Relaxed structures: amorphous La77Zr23 oxynitride with 5% N

A learned potential made each cell by melting and quenching, and DFT then relaxed it at 0 K.

A cell of the glass, with its volume free (La29N3O57Zr9), relaxed in r2SCAN+rVV10:
98
Lattice="11.5564 0 0 0 11.5564 0 0 0 11.5564" pbc="T T T"
O 1.107 10.902 0.045
O 10.502 7.344 0.056
Zr 5.329 10.959 0.103
La 10.275 0.307 0.339
O 9.347 9.698 0.432
O 4.37 5.393 0.729
O 2.539 2.089 0.78
La 5.826 7.362 0.757
La 9.198 5.623 0.974
O 5.779 1.31 1.15
La 0.267 8.821 1.224
O 6.858 10.173 1.357
O 8.508 1.733 1.624
La 0.549 3.229 1.555
O 4.466 10.764 2.023
La 4.775 3.356 2.061
La 2.616 6.496 2.106
O 7.878 7.459 2.174
O 0.063 1.091 2.287
O 7.188 4.534 2.31
Zr 8.615 9.369 2.271
La 2.25 0.106 2.585
O 10.036 4.229 2.569
O 2.199 9.036 2.652
Zr 6.262 0.097 2.856
O 2.341 4.285 2.863
O 4.87 7.158 2.892
N 10.529 9.73 2.898
O 0.444 6.827 2.988
Zr 8.342 3.075 3.237
O 3.61 1.797 3.522
O 6.586 1.968 3.537
O 8.015 10.809 3.652
La 4.274 9.017 4.01
La 7.07 6.229 4.149
La 10.54 0.209 4.311
O 9.799 2.396 4.503
O 4.804 4.141 4.508
La 11.229 5.143 4.505
La 0.488 8.744 4.605
O 5.422 11.105 4.622
Zr 2.862 3.282 4.699
O 9.183 6.431 4.808
O 1.301 11.124 4.797
O 0.91 3.127 5.066
O 7.714 3.811 5.208
O 6.149 8.219 5.337
O 2.69 8.543 5.627
La 5.827 1.95 5.731
La 7.374 10.136 5.895
O 10.196 10.007 6.037
O 0.156 6.948 6.11
O 8.094 0.979 6.289
O 2.647 4.917 6.265
O 3.258 2.017 6.397
Zr 9.149 2.839 6.428
La 4.975 5.357 6.509
La 3.34 10.979 6.745
O 10.416 4.412 6.828
La 9.521 6.707 7.071
La 1.249 3.127 7.405
O 7.082 6.305 7.366
La 2.039 7.046 7.387
O 10.729 1.664 7.515
N 5.521 11.553 7.46
O 5.513 3.54 7.638
La 11.358 10.891 7.825
O 3.475 8.98 8.22
O 7.795 9.349 8.193
O 8.241 3.037 8.276
La 8.065 0.367 8.614
La 5.747 8.284 8.596
O 4.417 6.184 8.727
O 1.901 11.541 8.657
O 1.232 5.157 8.939
La 4.761 1.711 8.993
O 0.383 8.183 9.055
La 7.018 4.893 9.248
O 9.734 5.989 9.305
O 2.632 2.671 9.454
O 9.964 10.739 9.531
La 10.199 3.471 9.641
La 9.178 8.533 10.011
La 2.522 9.332 10.209
La 3.345 4.872 10.275
Zr 0.282 6.413 10.3
O 6.503 0.531 10.378
O 7.126 7.147 10.412
O 8.916 1.55 10.468
O 5.703 3.283 10.627
O 3.704 0.027 10.677
Zr 1.913 1.138 10.664
O 0.085 1.979 10.894
O 4.929 9.071 10.875
O 8.319 4.031 11.093
N 1.967 7.025 11.317
Zr 7.324 2.223 11.507
O 11.262 4.716 11.465

A cell of the glass, with its volume free (La31N3O60Zr9), relaxed in r2SCAN+rVV10:
103
Lattice="11.9254 0 0 0 11.9254 0 0 0 11.9254" pbc="T T T"
La 5.426 8.843 0.127
O 5.978 11.175 0.124
O 3.422 7.306 0.169
O 0.863 8.766 0.194
La 5.634 3.602 0.331
La 8.257 6.596 0.826
La 7.912 0.515 0.905
Zr 2.566 4.875 0.889
O 3.248 9.972 0.922
La 4.055 0.36 1.135
La 11.749 2.66 1.109
La 11.06 10.277 1.103
O 9.081 2.639 1.16
O 5.93 1.699 1.762
O 1.394 6.379 1.754
Zr 2.333 8.232 1.759
O 9.841 8.357 1.776
O 2.071 3.167 1.877
O 10.202 5.614 1.917
O 6.723 8.001 1.975
O 11.922 0.382 2.081
O 4.277 4.751 2.135
O 7.392 4.935 2.299
O 9.235 11.238 2.399
O 0.794 9.078 2.98
O 11.009 3.196 3.225
Zr 9.226 4.253 3.171
O 3.64 8.196 3.337
La 11.151 7.144 3.423
La 5.626 6.272 3.529
La 8.219 9.396 3.471
O 3.772 11.833 3.455
La 1.565 11.361 3.622
La 10.206 1.002 3.864
La 6.15 2.564 3.948
La 2.517 4.042 4.136
O 8.488 2.58 4.229
O 6.707 10.897 4.38
O 0.971 5.881 4.487
La 4.668 10.083 4.736
N 9.522 5.433 4.886
O 6.351 4.562 4.971
O 6.909 7.794 5.041
O 9.735 8.341 4.985
O 0.227 0.58 5.088
O 4.167 2.688 5.194
O 3.828 5.803 5.189
La 2.331 7.636 5.409
O 9.47 11.264 5.415
O 1.909 10.114 5.555
O 1.327 3.377 5.936
La 11.573 5.042 6.121
Zr 8.45 7.034 6.053
La 11.276 10.086 6.198
O 6.672 1.78 6.29
La 7.474 11.569 6.494
La 8.421 3.477 6.606
Zr 4.528 1.42 6.734
O 0.286 7.736 6.674
Zr 0.617 1.707 6.81
O 10.739 2.81 6.845
O 3.93 8.648 6.767
N 4.961 11.341 6.901
La 5.02 4.928 6.98
O 7.507 5.506 7.187
O 2.626 1.142 7.359
La 2.597 10.625 7.731
O 0.318 11.699 7.65
O 8.066 8.129 7.785
O 10.324 6.12 7.921
La 5.734 8.792 8.167
O 3.041 4.731 8.326
O 10.674 9.616 8.384
O 4.941 2.334 8.468
Zr 11.591 7.735 8.645
O 5.235 6.628 8.694
O 7.247 10.903 8.79
O 0.683 2.272 8.856
O 8.856 3.667 9.009
O 1.551 8.768 9.194
La 11.313 4.114 9.338
La 8.195 6.108 9.323
La 2.894 2.788 9.596
O 0.641 6.229 9.651
La 3.113 6.53 9.687
La 11.501 0.284 9.786
La 5.763 0.426 9.853
La 8.852 9.564 9.856
O 4.195 9.678 9.94
O 10.237 7.722 10.31
N 1.599 11.601 10.704
O 10.645 2.32 10.825
O 7.24 8.016 10.829
Zr 2.24 9.769 10.906
O 7.285 1.851 10.953
Zr 8.788 3.263 11.059
O 9.918 5.069 11.074
O 4.304 1.742 11.239
O 3.695 4.562 11.168
O 7.311 4.802 11.264
O 9.753 11.19 11.337
O 0.894 4.383 11.651
La 11.597 6.525 11.861

A cell of the glass, with its volume free (La29N3O57Zr9), relaxed in r2SCAN+rVV10:
98
Lattice="11.6167 0 0 0 11.6167 0 0 0 11.6167" pbc="T T T"
La 7.428 4.269 0.105
O 10.143 4.181 0.163
O 9.676 10.908 0.177
O 2.112 6.905 0.309
O 0.328 1.238 0.369
N 5.327 10.326 0.441
O 3.469 1.125 0.599
O 2.324 3.785 0.855
La 0.306 5.237 1.146
O 8.407 2.285 1.264
O 5.625 5.225 1.303
O 7.902 8.534 1.286
La 11.432 10.677 1.522
O 10.935 7.386 1.628
La 5.679 7.823 1.733
La 7.837 11.08 1.678
O 5.789 1.031 1.909
Zr 4.252 11.232 1.892
La 4.58 3.116 1.963
O 2.288 10.576 2.201
La 1.722 8.092 2.324
La 1.27 1.963 2.404
O 9.68 9.885 2.98
O 11.129 0.762 3.134
O 3.648 7.226 3.092
O 11.614 3.706 3.193
La 9.239 7.608 3.248
La 9.302 2.652 3.377
O 4.965 9.987 3.352
O 3.457 1.44 3.581
O 1.261 6.081 3.554
O 6.925 7.407 3.68
O 8.053 0.49 3.776
O 9.507 5.234 3.914
N 4.285 4.215 4.203
O 0.969 9.31 4.285
Zr 3.133 5.916 4.584
La 2.779 10.816 4.611
Zr 11.353 5.179 4.723
O 7.489 3.214 4.857
La 9.905 11.13 4.931
La 6.516 5.39 5.008
La 6.378 1.139 5.215
Zr 3.207 2.723 5.259
O 10.836 7.214 5.355
La 6.17 8.99 5.387
O 9.917 1.724 5.728
O 1.943 4.201 5.717
O 4.638 6.833 5.718
O 1.866 1.118 5.838
O 4.856 10.957 5.975
Zr 0.758 8.474 6.111
O 1.972 6.768 6.245
O 8.019 10.144 6.219
O 11.031 4.229 6.447
O 7.416 7.242 6.415
O 2.461 9.58 6.627
O 4.409 2.126 6.677
O 11.017 9.916 6.712
La 8.665 3.415 7.08
La 0.033 1.896 7.189
La 9.398 7.997 7.164
O 6.636 4.646 7.265
O 7.135 1.577 7.379
La 3.672 7.837 7.589
La 3.429 11.607 7.746
La 1.386 4.993 7.983
O 9.307 5.807 8.147
O 0.521 8.068 8.279
O 5.75 8.867 8.463
La 7.628 11.181 8.499
La 5.482 3.106 8.591
O 9.937 0.65 8.672
O 1.367 0.613 8.795
La 6.993 6.568 8.792
La 11.35 10.466 9.044
O 3.048 3.647 9.111
O 11.5 3.496 9.182
O 2.754 6.468 9.19
O 9.122 9.213 9.158
N 5.016 0.032 9.45
O 8.495 3.463 9.613
O 2.915 9.264 9.6
Zr 10.038 4.926 9.841
O 5.806 5.069 9.848
Zr 1.379 7.763 10.185
Zr 4.808 9.465 10.225
O 11.542 6.262 10.346
La 2.062 2.076 10.583
O 7.531 0.544 10.73
O 8.483 6.199 10.713
La 9.71 1.681 10.951
O 5.083 7.61 10.989
La 3.902 5.434 11.056
O 0.288 9.224 11.074
Zr 5.629 0.824 11.205
O 5.418 2.848 11.167
La 9.533 8.245 11.321

A cell of the glass, with its volume free (La31N3O60Zr9), relaxed in r2SCAN+rVV10:
103
Lattice="11.9125 0 0 0 11.9125 0 0 0 11.9125" pbc="T T T"
O 1.674 8.438 0.023
O 11.637 11.754 0.034
O 5.119 8.431 0.315
O 1.918 4.016 0.406
La 11.338 4.25 0.398
O 9.605 2.508 0.557
O 5.571 11.365 0.623
Zr 8.018 3.807 0.719
O 10.685 9.209 0.652
La 3.482 10.193 0.83
La 5.037 1.637 0.987
O 2.739 0.785 1.208
O 7.041 5.635 1.159
Zr 5.188 6.623 1.211
La 9.183 7.256 1.214
O 11.494 6.271 1.656
O 8.768 11.503 1.696
N 3.126 6.443 1.79
O 7.643 8.802 1.775
Zr 10.672 11.082 1.753
La 0.744 8.212 2.12
Zr 2.618 4.479 2.183
O 9.451 4.499 2.269
O 7.135 2.913 2.427
O 4.176 3.279 2.549
O 11.286 0.933 2.76
O 2.647 9.715 3.009
La 6.798 10.639 3.092
O 4.932 0.294 3.233
O 5.536 6.624 3.209
La 1.534 1.43 3.314
La 9.386 2.196 3.302
O 11.362 9.918 3.274
N 1.166 3.853 3.566
La 7.509 5.332 3.655
O 9.289 7.06 3.654
La 11.166 5.568 3.985
La 3.657 7.721 4.056
La 5.604 2.236 4.3
O 1.083 7.369 4.275
O 7.643 0.66 4.353
O 5.256 9.594 4.582
O 9.582 4.101 4.922
O 8.09 9.804 4.939
La 3.537 11.18 4.882
O 3.372 2.061 5.292
O 1.24 11.787 5.303
O 6.743 3.889 5.433
La 0.432 9.449 5.378
O 7.298 6.78 5.535
Zr 8.84 7.986 5.459
O 9.855 1.409 5.839
O 3.515 6.121 5.804
Zr 8.797 11.609 5.765
La 2.155 4.273 5.875
O 10.738 7.464 6.061
O 2.899 9.086 6.164
O 10.394 10.553 6.494
La 5.674 5.519 6.748
La 6.094 9.471 6.735
La 8.779 3.301 6.919
O 4.572 11.601 7.124
La 11.807 0.686 7.271
Zr 2.72 7.342 7.396
O 8.183 8.352 7.436
O 7.678 11.376 7.365
O 1.135 2.853 7.502
O 4.904 7.652 7.525
La 3.478 1.813 7.648
N 1.259 5.776 7.573
O 4.079 4.073 7.834
O 0.978 8.57 7.809
Zr 11.565 6.99 7.851
O 10.305 5.179 8.01
O 6.766 2.5 8.279
O 1.938 0.332 8.51
O 10.371 2.454 8.46
La 3.143 10.287 8.648
La 9.25 9.918 8.705
Zr 11.855 3.933 8.797
O 6.668 5.673 8.915
La 6.334 0.459 9.154
O 11.042 11.382 9.191
O 5.495 10.021 9.317
O 3.088 7.718 9.386
O 10.616 8.015 9.385
La 8.82 6.327 9.557
La 5.403 3.874 9.857
La 5.502 7.676 9.855
O 4.187 1.726 10.142
O 0.167 5.396 10.244
O 8.256 11.555 10.205
O 0.105 2.667 10.464
La 10.055 1.172 10.586
O 7.877 8.158 10.596
La 0.157 9.682 10.686
O 2.384 10.792 10.783
La 1.879 1.176 10.982
O 4.636 5.769 11.218
La 2.246 6.319 11.153
O 6.705 2.773 11.473
O 9.21 5.146 11.459
La 7.317 10.054 11.82

A cell of the glass, with its volume free (La29N3O57Zr9), relaxed in r2SCAN+rVV10:
98
Lattice="11.6563 0 0 0 11.6563 0 0 0 11.6563" pbc="T T T"
La 11.116 5.137 0.015
O 2.046 0.649 0.073
O 6.575 0.008 0.188
Zr 7.983 6.622 0.273
O 4.482 8.254 0.569
O 0.001 2.779 0.667
La 4.461 4.146 1.096
O 8.956 4.745 1.127
La 3.201 10.159 1.051
O 4.455 1.688 1.332
O 3.091 6.048 1.519
O 7.289 2.836 1.553
La 7.625 9.807 1.632
O 10.02 9.637 1.72
Zr 6.322 1.087 2.022
La 1.753 1.794 2.049
La 9.836 2.181 2.143
O 11.534 6.086 2.165
O 7.672 7.181 2.154
O 8.305 0.36 2.45
O 3.013 3.606 2.871
O 5.441 5.109 2.872
O 2.885 8.78 2.945
O 5.508 10.938 2.863
La 4.766 7.394 2.966
La 10.007 7.546 3.042
O 11.422 0.856 3.113
La 7.672 4.719 3.188
La 1.641 5.464 3.408
O 2.599 0.161 3.68
O 5.8 1.879 3.883
O 8.247 9.375 3.858
La 10.055 10.88 4.064
O 9.034 2.931 4.182
O 0.564 3.406 4.187
Zr 4.535 0.273 4.44
O 9.242 5.915 4.612
O 3.457 6.28 4.651
La 4.469 3.97 4.826
O 11.307 8.504 4.767
La 1.855 9.627 4.77
O 6.706 4.255 5.288
La 1.181 1.488 5.42
O 5.893 7.602 5.397
La 10.598 4.235 5.564
O 3.986 10.336 5.639
O 3.603 1.805 5.722
La 7.182 9.654 5.841
La 7.593 2.042 5.935
O 0.163 11.142 5.869
O 5.99 0.158 5.977
O 8.804 11.51 5.998
O 0.57 5.798 6.446
La 7.57 6.116 6.403
La 3.968 7.237 6.739
Zr 11.362 7.625 6.703
O 1.725 8.31 6.735
O 9.049 8.492 6.829
O 9.695 2.675 7.117
O 1.396 2.693 7.439
N 3.925 4.418 7.352
Zr 4.709 11.113 7.533
O 9.687 5.745 7.62
Zr 3.44 2.413 7.743
La 10.33 10.759 7.73
O 7.382 4.008 7.929
O 4.097 9.189 8.014
O 2.869 0.218 8.109
O 5.221 1.376 8.405
O 6.509 6.938 8.378
O 6.478 10.399 8.392
La 1.591 4.974 8.506
N 11.239 8.51 8.553
Zr 9.324 3.951 8.668
La 1.94 9.729 8.938
La 5.537 4.866 9.111
La 8.961 7.751 9.079
O 11.276 3.952 9.455
O 0.146 11.318 9.493
O 2.881 2.889 9.749
O 3.771 6.773 9.656
La 7.502 0.313 9.784
O 9.121 10.383 9.8
La 5.411 8.647 9.957
La 0.697 1.805 10.086
O 8.794 2.431 10.214
O 8.579 5.23 10.233
O 4.064 10.512 10.423
La 4.223 1.114 10.698
O 5.882 2.986 10.72
O 1.465 5.687 10.73
O 7.442 8.376 11.155
La 11.01 9.486 11.246
N 1.686 8.839 11.339
Zr 7.645 3.648 11.369
Zr 2.742 7.096 11.431
O 9.926 7.292 11.438
O 6.348 5.403 11.626

A cell of the glass, with its volume free (La31N3O60Zr9), relaxed in r2SCAN+rVV10:
103
Lattice="12.0174 0 0 0 12.0174 0 0 0 12.0174" pbc="T T T"
O 6.663 10.827 0.066
N 3.325 7.259 0.428
O 11.296 10.701 0.44
O 10.72 5.837 0.542
Zr 5.044 2.589 0.605
O 3.387 10.31 0.578
La 10.274 3.252 0.766
O 8.185 4.386 0.774
La 0.84 6.357 1.321
O 6.495 1.392 1.643
La 5.042 5.925 1.601
La 8.664 6.676 1.603
O 1.112 8.667 1.554
O 3.691 1.395 1.769
La 1.747 2.726 1.766
La 8.363 11.997 1.802
Zr 3.187 8.694 1.884
O 5.287 8.92 1.859
La 4.988 11.514 1.916
O 2.504 4.96 2.183
O 5.397 3.743 2.361
O 9.322 2 2.539
O 11.68 3.566 2.691
La 0.074 10.36 2.757
O 0.736 0.649 2.882
O 6.754 6.35 3.095
La 7.674 3.454 3.157
O 2.521 10.451 3.3
O 9.263 5.196 3.365
O 10.005 11.348 3.355
O 6.842 10.858 3.57
O 0.095 6.38 3.745
O 3.635 7.698 3.688
O 8.568 8.257 3.873
La 6.19 8.486 3.873
Zr 2.454 0.476 4.057
O 2.544 2.508 4.161
La 10.873 1.352 4.333
Zr 11.046 4.716 4.28
N 4.475 0.335 4.37
La 4.858 2.801 4.519
La 2.294 5.726 4.453
O 7.069 1.576 4.957
O 11.984 9.531 4.995
Zr 6.205 11.788 5.225
La 9.481 10.105 5.277
O 9.897 3.189 5.431
La 8.165 6.358 5.387
La 2.858 9.387 5.384
O 0.609 4.212 5.625
O 6.835 4.384 5.664
O 3.667 4.566 5.729
O 1.669 0.403 5.865
O 10.303 5.791 5.973
O 10.544 0.004 6.182
La 11.657 7.596 6.25
O 5.084 10.071 6.239
O 2.007 7.383 6.282
O 6.111 7.415 6.296
O 7.585 10.752 6.42
La 2.267 2.736 6.702
O 4.818 2.454 6.897
La 7.613 2.689 7.066
N 8.766 8.339 7.127
La 5.004 5.422 7.299
Zr 6.864 9.075 7.293
O 2.318 10.03 7.504
La 10.956 4.011 7.554
La 0.255 11.464 7.567
O 0.437 2.212 8.098
O 11.674 9.147 8.091
O 6.313 0.854 8.362
La 4.218 10.956 8.436
O 11.973 6.057 8.5
La 2.024 7.899 8.632
O 9.041 3.627 8.742
O 6.187 4.021 8.789
O 3.216 3.654 8.862
O 3.332 0.94 9.006
Zr 4.904 2.321 8.97
O 3.888 6.598 8.991
La 9.744 8.815 9.22
O 6.465 9.674 9.194
O 9.667 11.127 9.807
O 3.393 9.428 9.952
O 0.608 11.75 10.05
La 1.557 2.071 10.152
O 9.441 6.592 10.179
La 7.432 0.043 10.284
Zr 11.404 6.109 10.457
La 7.495 4.992 10.59
O 0.422 7.758 10.747
La 3.209 5.175 10.75
O 5.737 1.775 10.86
Zr 10.892 0.068 11.167
O 0.794 4.74 11.156
La 5.385 8.829 11.374
La 1.502 9.859 11.368
O 5.294 4.499 11.704
O 9.171 1.025 11.795
O 3.11 2.934 11.758
O 11.919 1.802 11.857
O 6.831 6.963 11.999
